Relaxed structures from a DFT study of interstitial H in amorphous In-Ga oxide (In:Ga = 3:1)

They can include metastable forms and reference structures, such as a clean host or a free molecule. Learned potentials proposed many of the starting structures, and made any amorphous part.

A periodic cell (Ga18HIn54O108, charge +1), relaxed in HSE06:
181
Lattice="13.2629 0 0 0 13.2629 0 0 0 13.2629" pbc="T T T"
O 4.353 10.071 0.08
O 1.49 1.299 0.177
O 9.007 1.155 0.429
O 5.165 7.526 0.445
Ga 7.258 1.585 0.451
O 10.603 8.74 0.465
O 4.096 12.728 0.77
O 0.672 4.247 0.87
O 7.723 9.104 0.958
In 7.344 4.796 1.104
O 9.589 11.393 1.121
O 1.061 9.202 1.171
In 2.577 10.756 1.171
O 12.571 11.524 1.254
In 10.359 2.359 1.382
In 12.127 5.241 1.416
In 4.043 6.072 1.453
In 9.085 7.555 1.474
O 2.057 6.678 1.62
O 6.41 11.423 1.575
O 2.849 2.913 1.725
In 5.569 9.257 1.653
O 5.465 4.632 1.818
In 11.245 10.073 1.949
O 6.521 1.496 2.149
O 8.66 3.581 2.238
O 10.533 6.247 2.183
In 1.81 1.152 2.311
O 11.695 3.462 2.328
H 10.836 12.379 2.432
O 1.739 12.17 2.545
In 5.397 13.018 2.45
In 8.161 10.673 2.567
In 4.605 3.024 2.818
In 1.489 4.599 2.752
O 7.839 6.33 2.764
In 0.631 7.879 2.795
O 3.739 10.206 2.912
O 13.18 0.809 3.094
O 4.643 7.558 3.101
O 9.643 9.208 3.065
Ga 13.121 12.225 3.086
O 3.697 0.751 3.318
O 10.118 1.465 3.346
O 13.189 5.97 3.322
O 11.113 12.054 3.297
O 12.402 9.208 3.527
O 6.665 9.348 3.545
O 3.401 4.806 3.56
In 9.548 5.172 3.618
In 7.86 2.321 3.804
In 6.519 7.197 4.041
In 12.144 2.383 4.132
O 0.917 3.159 4.104
Ga 3.545 8.687 4.096
In 3.215 12.011 4.08
O 8.317 12.038 4.087
O 1.742 8.664 4.327
Ga 9.743 13.173 4.297
O 5.436 12.023 4.376
O 5.775 2.63 4.454
In 10.685 8.821 4.834
O 0.256 11.578 4.819
O 11.046 4.187 4.862
O 8.343 4.026 5.008
Ga 5.977 10.299 4.975
O 5.776 5.488 5.106
O 10.046 6.804 5.102
Ga 3.946 5.316 5.213
Ga 0.283 9.703 5.261
O 8.352 1.035 5.351
In 12.248 5.793 5.483
O 4.473 9.388 5.538
O 10.826 0.007 5.781
O 3.452 6.982 5.807
O 12.852 7.727 5.757
In 7.047 12.774 5.911
O 2.698 1.477 6.013
O 6.936 7.733 6.005
O 2.778 11.804 5.999
In 4.711 2.057 6.128
In 1.393 3.147 6.131
Ga 6.959 4.579 6.136
O 11.862 10.117 6.145
O 12.615 2.384 6.265
O 3.579 3.971 6.431
O 9.414 9.268 6.497
O 6.908 10.744 6.463
In 9.914 4.018 6.643
O 0.888 5.236 6.575
In 1.505 7.364 6.566
In 12.363 12.159 6.638
In 8.816 7.225 6.79
O 1.388 9.443 6.832
O 5.443 0.339 6.924
Ga 2.354 0.023 6.981
In 5.098 7.789 6.974
Ga 9.718 0.589 7.189
O 6.236 3.29 7.251
O 8.231 5.23 7.347
O 11.234 5.426 7.375
In 3.042 10.409 7.539
Ga 8.486 10.556 7.546
O 8.51 12.509 7.498
O 0.624 0.067 7.667
O 9.332 2.356 7.721
In 11.38 9.376 8.049
O 5.309 6.084 8.131
O 11.181 0.253 8.33
In 12.624 1.843 8.254
O 1.174 3.078 8.322
O 4.644 9.357 8.275
In 4.516 4.115 8.37
Ga 1.193 5.065 8.546
O 1.875 6.869 8.546
O 9.993 7.582 8.509
O 3.073 12.414 8.488
O 12.547 11.146 8.61
O 4.026 2.046 8.795
O 7.526 9.161 8.804
In 7.644 2.987 8.871
O 9.85 10.557 8.909
In 4.945 0.113 8.959
Ga 11.546 6.35 8.965
O 12.514 7.978 9.065
O 6.331 11.817 9.322
Ga 5.992 10.018 9.387
O 12.908 5.118 9.504
In 0.985 12.149 9.495
O 1.974 10.21 9.598
O 2.88 4.592 9.679
O 6.658 1.339 9.803
Ga 8.783 8.19 9.774
In 10.993 12.04 9.9
In 2.382 2.497 10.036
O 6.011 4.025 9.991
In 6.167 6.107 9.984
In 1.138 8.22 9.982
O 12.185 2.123 10.249
O 8.934 3.496 10.447
O 8.041 6.575 10.351
O 1.712 0.606 10.609
In 7.599 12.917 10.633
O 10.99 6.244 10.794
O 9.596 0.222 10.919
O 5.264 9.511 10.991
O 4.561 6.624 11.095
O 12.828 12.494 11.06
In 10.393 2.255 11.234
In 3.276 10.515 11.223
O 4.321 12.341 11.173
Ga 3.023 5.601 11.257
O 1.342 6.387 11.328
O 9.567 8.711 11.284
In 5.691 2.481 11.429
In 9.312 5.247 11.543
O 1.045 3.294 11.627
In 12.834 4.886 11.577
O 13.192 9.013 11.721
O 3.694 2.232 11.827
O 2.734 8.539 11.792
In 0.038 1.256 11.86
In 11.403 7.963 11.949
O 10.832 11.127 11.948
O 7.565 11.337 11.963
Ga 4.567 8.203 12.123
In 3.024 0.258 12.387
O 6.428 0.577 12.409
O 10.952 4 12.438
In 13.034 10.97 12.537
O 1.867 11.483 12.555
In 8.99 10.041 12.731
In 5.681 11.768 12.828
O 11.472 1.235 12.949
O 6.95 3.23 12.938
O 3.261 4.862 12.921
In 10.202 12.832 12.977
O 12.588 6.529 13.082
In 1.246 7.613 13.071
Ga 2.112 3.36 13.238
O 8.503 6.04 13.25

A periodic cell (Ga18HIn54O108, charge -1), relaxed in r2SCAN:
181
Lattice="13.2629 0 0 0 13.2629 0 0 0 13.2629" pbc="T T T"
O 8.533 6.079 0.036
O 4.41 10.085 0.069
O 1.433 1.341 0.222
O 5.191 7.482 0.44
O 10.578 8.735 0.442
O 8.832 1.09 0.545
Ga 7.124 1.671 0.629
O 3.999 12.643 0.819
O 0.661 4.145 0.924
O 7.699 9.081 0.963
O 9.464 11.282 1.015
In 2.605 10.839 1.148
In 7.366 4.83 1.172
In 12.015 5.046 1.209
O 1.21 9.181 1.23
O 12.602 11.466 1.185
In 10.327 2.168 1.448
In 4.049 6.062 1.494
In 9.138 7.581 1.541
In 5.623 9.249 1.604
O 6.384 11.468 1.564
O 2.92 2.925 1.711
O 2.039 6.608 1.673
O 5.486 4.656 1.923
In 11.142 10.193 1.918
O 10.593 6.19 2.163
O 6.402 1.5 2.334
O 8.639 3.512 2.279
In 1.691 1.3 2.396
O 11.595 3.405 2.375
O 1.615 12.307 2.373
In 5.236 12.948 2.548
In 8.138 10.72 2.561
In 1.463 4.638 2.777
O 7.873 6.327 2.803
In 0.606 7.85 2.797
In 4.636 2.992 2.891
O 3.629 10.359 3.024
Ga 13.026 12.205 2.975
O 13.012 0.803 3.07
O 4.644 7.631 3.086
O 9.607 9.184 3.081
O 3.565 0.732 3.42
O 10.018 1.386 3.434
O 11.247 11.757 3.411
O 13.206 5.954 3.469
O 12.438 9.218 3.51
O 6.65 9.4 3.546
O 3.39 4.779 3.614
In 9.596 5.096 3.599
In 7.911 2.201 3.914
O 0.987 3.017 4.025
In 6.541 7.239 4.054
Ga 3.542 8.77 4.085
In 2.742 12.044 4.133
O 8.358 12.148 4.064
Ga 10.014 12.906 4.105
In 12.114 2.362 4.18
O 1.747 8.57 4.386
O 5.545 12.103 4.47
O 5.793 2.709 4.593
O 0.563 11.597 4.713
In 10.759 8.825 4.806
O 11.059 4.137 4.911
O 8.363 3.998 5.029
Ga 5.955 10.363 4.976
O 10.075 6.777 5.07
O 5.78 5.545 5.177
Ga 0.307 9.765 5.238
Ga 3.949 5.297 5.253
In 12.222 5.836 5.47
O 4.513 9.369 5.556
O 8.248 1.162 5.704
O 12.753 7.809 5.846
O 10.769 13.246 5.76
O 3.47 6.957 5.85
O 7.015 7.782 6.005
In 7.005 12.82 5.983
O 2.701 1.462 6.067
In 1.421 3.142 6.106
Ga 6.95 4.519 6.132
O 11.933 10.26 6.125
O 3.014 11.848 6.101
In 4.725 2.02 6.217
O 12.669 2.342 6.26
O 7.02 10.77 6.423
O 3.583 3.96 6.487
O 0.896 5.243 6.517
In 1.497 7.405 6.506
O 9.535 9.246 6.498
In 9.896 4.029 6.684
In 12.336 12.238 6.73
In 8.876 7.192 6.819
O 1.402 9.493 6.822
In 5.151 7.715 6.949
Ga 2.425 0.018 7.074
O 5.402 0.314 7.088
Ga 9.634 0.661 7.117
O 6.254 3.268 7.323
O 8.205 5.221 7.364
O 11.201 5.479 7.37
Ga 8.487 10.454 7.528
In 3.088 10.378 7.576
O 0.662 0.07 7.703
O 8.42 12.657 7.805
O 9.441 2.403 7.879
In 11.386 9.382 8.034
O 11.209 0.262 8.247
O 5.38 6.055 8.175
In 12.629 1.876 8.278
O 1.191 3.099 8.311
O 4.642 9.232 8.287
In 4.544 4.115 8.426
Ga 1.226 5.098 8.487
O 1.91 6.888 8.491
O 9.982 7.601 8.565
O 3.061 12.399 8.602
O 7.556 9.085 8.698
O 12.576 11.123 8.678
O 9.832 10.659 8.828
O 4.037 2.056 8.896
In 7.658 2.937 8.951
Ga 11.534 6.394 8.965
O 12.552 7.987 9.038
In 4.909 0.096 9.145
O 6.233 11.675 9.25
O 12.927 5.134 9.418
Ga 6.009 9.874 9.363
In 1.038 12.152 9.549
O 2.028 10.187 9.602
O 2.888 4.624 9.687
O 6.7 1.257 9.908
Ga 8.764 8.24 9.917
In 11.053 12.071 9.9
In 6.269 6.079 10.023
In 1.171 8.229 9.962
In 7.878 12.721 9.973
In 2.353 2.539 10.072
O 6.038 3.992 10.064
O 12.206 2.195 10.281
O 8.159 6.524 10.379
O 8.939 3.515 10.545
O 9.643 0.298 10.749
O 1.726 0.647 10.665
O 11.08 6.191 10.822
O 10.019 8.879 11.039
O 5.258 9.547 10.992
O 12.849 12.568 11.046
O 4.621 6.636 11.07
Ga 3.061 5.646 11.25
In 3.32 10.534 11.248
O 4.351 12.418 11.19
In 10.397 2.265 11.259
O 1.363 6.411 11.293
H 7.652 8.991 11.3
In 5.677 2.467 11.519
In 12.888 4.925 11.493
O 1.04 3.334 11.645
In 9.376 5.257 11.625
O 0.035 9.031 11.745
O 2.797 8.519 11.798
In 13.256 1.274 11.927
O 3.623 2.327 11.92
O 10.818 11.209 11.907
O 7.798 11.741 11.924
In 11.526 7.941 12
Ga 4.625 8.206 12.125
In 3.011 0.3 12.46
In 8.887 9.899 12.538
In 12.98 11.009 12.488
O 1.867 11.507 12.488
O 11.05 4.064 12.555
O 6.072 0.754 12.728
In 5.795 11.909 12.792
In 9.777 12.775 12.833
O 11.309 1.195 12.931
O 3.251 4.937 12.936
O 6.955 3.295 13.013
O 12.687 6.53 13.118
In 1.325 7.632 13.089
Ga 2.166 3.362 13.236

A periodic cell (Ga18HIn54O108, charge -1), relaxed in HSE06:
181
Lattice="13.2629 0 0 0 13.2629 0 0 0 13.2629" pbc="T T T"
O 8.542 6.042 0.035
O 4.427 10.11 0.061
O 1.43 1.352 0.209
O 5.16 7.517 0.436
O 10.558 8.716 0.42
O 8.82 1.031 0.611
Ga 7.121 1.649 0.648
O 4.006 12.668 0.82
O 0.677 4.144 0.97
O 7.702 9.056 0.987
O 9.454 11.244 0.97
In 12.003 4.998 1.147
In 2.618 10.834 1.127
In 7.386 4.809 1.182
O 1.243 9.167 1.235
O 12.588 11.429 1.156
In 10.321 2.101 1.491
In 4.047 6.092 1.482
In 9.152 7.555 1.536
In 5.642 9.258 1.594
O 6.374 11.464 1.577
O 2.944 2.871 1.73
O 2.041 6.606 1.663
O 5.49 4.693 1.889
In 11.135 10.181 1.9
O 10.595 6.132 2.122
O 6.376 1.493 2.344
O 11.587 3.379 2.345
O 8.631 3.475 2.289
O 1.605 12.284 2.309
In 1.735 1.242 2.374
In 8.153 10.708 2.542
In 5.226 12.926 2.593
In 1.459 4.654 2.809
O 7.894 6.314 2.811
In 0.648 7.86 2.811
In 4.66 3.052 2.869
Ga 13.036 12.191 2.942
O 3.641 10.368 3.012
O 13.078 0.796 3.101
O 4.673 7.635 3.082
O 9.633 9.166 3.059
O 11.261 11.77 3.375
O 3.525 0.621 3.461
O 10.059 1.372 3.475
O 13.25 5.988 3.512
O 12.444 9.194 3.496
O 6.676 9.395 3.543
O 3.398 4.792 3.611
In 9.621 5.066 3.582
In 7.901 2.182 3.918
O 8.395 12.104 4.029
O 0.975 3.068 4.071
In 6.563 7.245 4.052
Ga 3.582 8.785 4.076
In 2.683 11.983 4.115
Ga 10.023 12.882 4.125
In 12.155 2.376 4.166
O 1.792 8.567 4.389
O 5.624 12.115 4.508
O 5.762 2.716 4.58
O 0.596 11.525 4.629
In 10.789 8.798 4.771
O 11.085 4.142 4.899
O 8.377 3.978 5.013
O 10.119 6.755 5.028
Ga 6.014 10.375 4.972
O 5.801 5.543 5.167
Ga 0.319 9.75 5.246
Ga 3.97 5.299 5.253
In 12.245 5.847 5.462
O 4.581 9.356 5.527
O 8.225 1.135 5.67
O 12.786 7.819 5.846
O 10.715 13.188 5.812
O 3.494 6.947 5.879
O 7.048 7.758 6.011
O 2.687 1.492 6.113
In 1.403 3.155 6.134
Ga 6.966 4.505 6.116
O 11.954 10.27 6.135
O 2.999 11.837 6.09
In 6.984 12.839 6.094
In 4.704 2.043 6.207
O 12.652 2.347 6.275
O 7.083 10.78 6.437
O 3.597 3.973 6.495
O 0.901 5.253 6.542
In 1.525 7.406 6.51
O 9.569 9.164 6.455
In 9.921 4.03 6.657
In 8.931 7.131 6.774
O 1.426 9.484 6.82
In 12.262 12.229 6.813
In 5.178 7.719 6.943
Ga 2.404 0.007 7.047
O 5.348 0.347 7.104
Ga 9.612 0.694 7.144
O 6.258 3.28 7.326
O 8.23 5.212 7.325
O 11.192 5.51 7.347
Ga 8.492 10.29 7.499
In 3.078 10.396 7.589
O 0.639 0.047 7.685
O 9.426 2.447 7.856
O 8.342 12.847 7.899
In 11.403 9.385 8.021
O 5.378 6.073 8.196
O 4.663 9.268 8.237
O 11.199 0.29 8.279
In 12.643 1.872 8.283
O 1.177 3.112 8.334
In 4.55 4.124 8.431
Ga 1.221 5.116 8.498
O 1.883 6.911 8.504
O 9.966 7.6 8.548
O 3.035 12.414 8.593
O 9.855 10.718 8.677
O 12.558 11.132 8.716
O 7.553 9.09 8.75
O 4.032 2.088 8.937
In 7.651 2.93 8.957
Ga 11.526 6.41 8.954
O 12.537 8.005 9.046
In 4.872 0.124 9.157
O 6.196 11.707 9.257
O 12.914 5.158 9.415
Ga 5.991 9.91 9.358
O 2.016 10.203 9.609
In 1.031 12.174 9.551
O 2.885 4.639 9.687
O 6.664 1.292 9.931
Ga 8.772 8.195 9.916
In 11.027 12.084 9.905
In 6.242 6.083 10.044
In 1.158 8.246 9.969
In 7.831 12.767 9.993
In 2.35 2.561 10.092
O 6.042 4.003 10.074
O 12.21 2.19 10.279
O 8.13 6.517 10.398
O 8.945 3.504 10.549
O 1.716 0.669 10.665
O 9.62 0.308 10.766
O 11.048 6.223 10.805
O 10.001 8.917 11.007
O 5.208 9.535 10.954
O 12.85 12.585 11.045
O 4.607 6.633 11.094
In 3.309 10.548 11.249
O 4.331 12.427 11.197
In 10.409 2.263 11.25
Ga 3.049 5.641 11.263
O 1.366 6.429 11.294
H 7.612 8.965 11.385
In 5.673 2.48 11.536
In 12.891 4.949 11.471
In 9.379 5.249 11.613
O 1.036 3.358 11.66
O 0.01 9.038 11.747
O 2.774 8.542 11.813
In 13.251 1.284 11.925
O 3.627 2.325 11.929
O 10.813 11.232 11.876
O 7.769 11.746 11.917
In 11.503 7.956 11.979
Ga 4.598 8.22 12.119
In 3.005 0.307 12.459
O 11.086 4.084 12.501
In 8.844 9.883 12.533
In 12.971 11.024 12.464
O 1.862 11.509 12.483
O 6.088 0.758 12.719
In 5.775 11.936 12.815
In 9.744 12.763 12.817
O 11.286 1.206 12.93
O 3.241 4.929 12.945
O 6.954 3.274 13.039
O 12.675 6.521 13.088
In 1.301 7.637 13.09
Ga 2.158 3.362 13.261

A periodic cell (Ga18HIn54O108, charge -1), relaxed in r2SCAN:
181
Lattice="13.2629 0 0 0 13.2629 0 0 0 13.2629" pbc="T T T"
O 8.991 1.431 0.005
O 8.504 6.053 0.007
In 1.156 6.448 0.074
O 1.452 1.35 0.229
O 4.52 10.049 0.17
Ga 7.257 1.661 0.407
O 5.143 7.506 0.423
O 10.6 8.692 0.414
O 12.695 11.187 0.716
O 4.015 12.698 0.79
O 0.682 4.421 0.913
O 0.274 8.214 0.88
O 9.741 11.364 0.921
O 7.762 9.105 0.973
In 7.358 4.79 1.137
In 11.811 4.861 1.088
In 2.774 10.943 1.317
In 10.322 2.114 1.402
In 9.17 7.549 1.49
In 4.124 6.114 1.583
O 6.502 11.511 1.578
O 2.841 3.01 1.711
In 5.705 9.203 1.667
O 5.486 4.638 1.909
In 11.358 10.069 1.878
O 2.158 6.554 1.968
O 6.574 1.509 2.131
O 8.696 3.572 2.234
O 10.645 6.177 2.151
O 11.692 3.263 2.347
In 1.721 1.297 2.408
In 8.287 10.717 2.484
In 5.423 13.043 2.458
O 1.685 12.351 2.727
O 7.87 6.352 2.761
In 4.605 3.007 2.881
In 1.482 4.596 2.872
In 0.496 7.738 2.882
O 9.722 9.178 3.01
O 13.016 0.856 3.082
O 4.696 7.66 3.125
O 3.802 10.395 3.098
O 9.809 1.252 3.212
O 11.389 11.817 3.19
O 3.745 0.873 3.322
Ga 13.146 12.328 3.401
In 9.579 5.132 3.586
O 13.234 5.862 3.614
O 12.489 9.293 3.568
O 6.749 9.405 3.558
O 3.427 4.699 3.688
In 7.924 2.223 3.809
Ga 10.092 12.87 3.999
O 1.048 2.951 4.074
In 6.576 7.233 4.076
Ga 3.531 8.764 4.118
O 8.49 11.999 4.096
In 3.216 12.196 4.241
In 12.16 2.359 4.254
O 1.725 8.697 4.258
O 5.525 12.135 4.426
O 5.841 2.627 4.5
In 10.744 8.819 4.811
O 11.03 4.095 4.858
Ga 5.975 10.35 4.949
O 8.341 4.013 4.972
O 10.042 6.765 5.041
O 5.78 5.516 5.121
O 0.43 11.714 5.059
Ga 3.952 5.339 5.288
Ga 0.271 9.788 5.254
O 10.99 0.21 5.517
In 12.226 5.78 5.498
O 8.283 1.179 5.578
O 4.486 9.433 5.567
O 3.442 7.027 5.793
O 12.737 7.785 5.786
In 7.11 12.784 5.931
O 6.938 7.781 6.026
O 2.725 1.424 6.141
In 4.752 2.015 6.147
Ga 6.945 4.518 6.088
O 11.842 10.259 6.124
In 1.462 3.134 6.165
O 2.911 11.922 6.173
O 12.7 2.433 6.331
O 9.425 9.223 6.408
O 3.59 3.957 6.48
O 0.928 5.245 6.547
In 1.457 7.398 6.538
O 6.906 10.742 6.466
In 9.858 4.004 6.621
In 12.384 12.294 6.723
In 8.815 7.194 6.756
O 1.378 9.467 6.751
Ga 9.693 0.708 6.884
O 5.507 0.338 7
In 5.094 7.844 6.996
Ga 2.362 0.049 7.257
O 6.235 3.279 7.275
O 8.186 5.218 7.325
O 11.18 5.417 7.317
O 8.736 12.436 7.321
Ga 8.524 10.527 7.437
In 3.01 10.408 7.56
O 9.385 2.383 7.776
O 0.633 0.113 7.899
In 11.408 9.39 8.002
O 11.19 0.36 8.095
O 5.255 6.119 8.129
O 4.646 9.399 8.321
In 12.596 1.941 8.365
O 1.176 3.125 8.367
In 4.548 4.119 8.395
Ga 1.253 5.136 8.508
O 1.928 6.916 8.515
O 9.982 7.583 8.465
O 12.458 11.189 8.668
O 3.134 12.384 8.696
O 7.477 9.045 8.766
O 4.048 2.069 8.923
In 7.654 2.99 8.889
Ga 11.502 6.368 8.874
O 12.546 7.924 8.883
O 9.777 10.461 8.857
In 4.991 0.11 9.026
O 6.441 11.826 9.277
O 12.92 5.176 9.359
Ga 6.06 10.039 9.387
O 1.886 10.149 9.412
In 10.79 12.174 9.648
O 2.897 4.639 9.681
Ga 8.785 8.174 9.747
In 0.786 12.083 9.843
O 6.634 1.374 9.856
O 5.972 4.107 10.038
In 6.072 6.227 10.007
In 1.078 8.232 10.011
In 2.361 2.569 10.07
O 7.993 6.544 10.275
O 11.965 2.458 10.363
O 8.848 3.447 10.52
O 9.515 0.241 10.636
O 1.583 0.741 10.616
O 10.866 6.073 10.644
In 7.572 12.927 10.736
In 3.343 10.645 10.838
O 5.23 9.61 10.981
O 12.408 12.832 11.035
O 4.472 6.851 11.079
In 12.434 4.51 11.23
Ga 3.024 5.742 11.168
O 4.41 12.474 11.174
O 1.37 6.507 11.264
O 9.535 8.529 11.322
In 5.605 2.505 11.415
O 12.906 9.145 11.406
H 11.404 10.339 11.412
In 10.108 2.061 11.485
In 9.153 5.231 11.513
O 10.646 10.955 11.531
O 0.98 3.359 11.66
O 2.61 8.855 11.828
O 1.75 11.646 11.825
In 13.233 1.382 11.87
O 7.483 11.216 11.888
O 3.588 2.336 11.956
In 11.432 7.783 11.979
Ga 4.41 8.406 12.231
In 2.912 0.235 12.345
O 6.37 0.589 12.453
O 10.769 3.875 12.608
In 8.974 10.014 12.669
O 12.398 6.078 12.755
In 5.686 11.754 12.832
O 3.054 5.077 12.924
O 6.777 3.308 12.957
In 0.84 9.922 12.955
In 11.307 12.357 12.983
O 11.54 1.147 13.114
Ga 2.152 3.339 13.215

A periodic cell (Ga18HIn54O108, charge -1), relaxed in HSE06:
181
Lattice="13.2629 0 0 0 13.2629 0 0 0 13.2629" pbc="T T T"
O 8.488 6.022 0
In 1.132 6.419 0.096
O 4.556 10.054 0.138
O 1.445 1.325 0.227
Ga 7.237 1.664 0.394
O 5.127 7.522 0.415
O 10.588 8.673 0.418
O 12.662 11.14 0.678
O 4.003 12.694 0.785
O 0.671 4.409 0.944
O 0.268 8.177 0.895
O 9.739 11.35 0.903
O 7.766 9.096 0.952
In 7.357 4.767 1.139
In 11.797 4.826 1.084
In 2.775 10.927 1.306
In 10.3 2.069 1.418
In 9.164 7.534 1.479
In 4.128 6.128 1.56
In 5.718 9.209 1.637
O 6.51 11.526 1.561
O 2.826 2.977 1.729
O 5.477 4.648 1.89
In 11.353 10.066 1.877
O 2.169 6.534 1.965
O 6.552 1.507 2.113
O 10.611 6.128 2.126
O 11.662 3.228 2.344
O 8.676 3.57 2.254
In 1.757 1.236 2.381
In 5.423 13.039 2.442
In 8.285 10.716 2.455
O 7.873 6.356 2.77
O 1.682 12.326 2.769
In 4.601 3.02 2.868
In 1.501 4.613 2.883
In 0.494 7.741 2.895
O 9.712 9.183 2.985
O 4.697 7.661 3.106
O 3.856 10.424 3.057
O 13.095 0.883 3.179
O 9.714 1.182 3.163
O 11.415 11.847 3.156
O 3.746 0.842 3.313
O 6.75 9.397 3.523
Ga 13.157 12.343 3.467
In 9.572 5.136 3.598
O 13.24 5.868 3.61
O 12.445 9.264 3.579
O 3.441 4.687 3.698
In 7.908 2.22 3.808
Ga 10.08 12.846 3.993
O 1.06 3.039 4.139
In 6.56 7.238 4.059
Ga 3.544 8.801 4.068
O 8.515 11.923 4.1
O 1.743 8.794 4.152
In 3.255 12.173 4.226
In 12.251 2.453 4.257
O 5.545 12.138 4.412
O 5.822 2.612 4.476
In 10.697 8.88 4.798
O 11.049 4.132 4.865
Ga 6.005 10.349 4.921
O 8.357 4.004 4.981
O 10.093 6.806 5.042
O 5.796 5.512 5.116
O 0.383 11.667 5.105
Ga 3.972 5.331 5.291
Ga 0.281 9.721 5.271
O 10.951 0.136 5.537
O 8.266 1.146 5.548
In 12.245 5.821 5.498
O 4.52 9.414 5.512
O 3.449 7.007 5.811
O 12.889 7.771 5.758
In 7.082 12.786 5.948
O 6.939 7.764 6.006
In 4.761 2.049 6.143
Ga 6.974 4.549 6.1
O 2.903 11.93 6.147
O 2.739 1.464 6.189
In 1.464 3.152 6.214
O 11.848 10.186 6.164
O 12.701 2.435 6.349
O 9.382 9.247 6.38
O 3.617 3.965 6.502
O 6.9 10.752 6.453
In 9.884 4.031 6.629
O 0.941 5.237 6.607
In 1.51 7.372 6.614
In 8.832 7.228 6.733
O 1.466 9.438 6.718
In 12.36 12.261 6.734
Ga 9.673 0.698 6.873
O 5.501 0.381 7.004
In 5.101 7.846 6.969
Ga 2.344 0.049 7.232
O 6.255 3.312 7.283
O 8.227 5.267 7.292
O 11.205 5.444 7.315
O 8.688 12.459 7.349
Ga 8.519 10.544 7.437
In 3.015 10.438 7.567
O 9.359 2.397 7.731
O 0.623 0.099 7.887
O 11.177 0.363 8.092
O 5.255 6.137 8.14
In 11.418 9.403 8.056
O 4.666 9.42 8.258
In 12.604 1.91 8.369
O 1.163 3.114 8.407
In 4.555 4.13 8.411
O 9.983 7.61 8.457
Ga 1.242 5.128 8.554
O 1.926 6.905 8.582
O 12.46 11.205 8.68
O 3.141 12.407 8.665
O 7.505 9.103 8.774
O 9.804 10.504 8.828
In 7.655 2.961 8.893
Ga 11.505 6.384 8.885
O 12.558 7.931 8.893
In 4.981 0.129 9.02
O 4.074 2.097 8.997
O 6.409 11.847 9.289
O 12.909 5.185 9.394
Ga 6.048 10.055 9.361
O 1.892 10.159 9.406
O 2.896 4.631 9.701
Ga 8.783 8.178 9.747
In 10.787 12.203 9.651
O 6.634 1.376 9.863
In 0.78 12.088 9.851
O 5.98 4.109 10.04
In 6.064 6.218 10.012
In 1.087 8.238 10.048
In 2.358 2.569 10.095
O 7.972 6.571 10.288
O 11.958 2.442 10.361
O 8.857 3.462 10.5
O 9.493 0.257 10.627
O 1.562 0.751 10.617
O 10.851 6.092 10.648
In 7.563 12.923 10.732
In 3.329 10.647 10.85
O 5.2 9.591 10.926
O 12.397 12.837 11.032
O 4.483 6.818 11.107
In 12.415 4.494 11.238
Ga 3.02 5.734 11.191
O 4.39 12.467 11.179
O 1.382 6.514 11.305
O 9.553 8.549 11.308
In 5.581 2.504 11.401
O 12.919 9.116 11.435
H 11.376 10.345 11.406
In 10.098 2.067 11.481
In 9.144 5.241 11.495
O 10.631 10.967 11.518
O 0.958 3.344 11.685
O 2.62 8.858 11.804
O 1.73 11.651 11.793
In 13.216 1.376 11.874
O 7.474 11.219 11.886
O 3.578 2.318 11.969
In 11.436 7.776 12
Ga 4.414 8.411 12.208
In 2.893 0.218 12.334
O 6.37 0.585 12.437
O 10.777 3.867 12.587
In 8.966 10.013 12.658
O 12.383 6.051 12.76
In 5.682 11.769 12.826
O 3.041 5.05 12.937
O 6.736 3.303 12.953
In 0.853 9.901 12.986
In 11.312 12.337 12.975
O 11.525 1.119 13.123
Ga 2.139 3.324 13.231
O 8.975 1.487 13.253
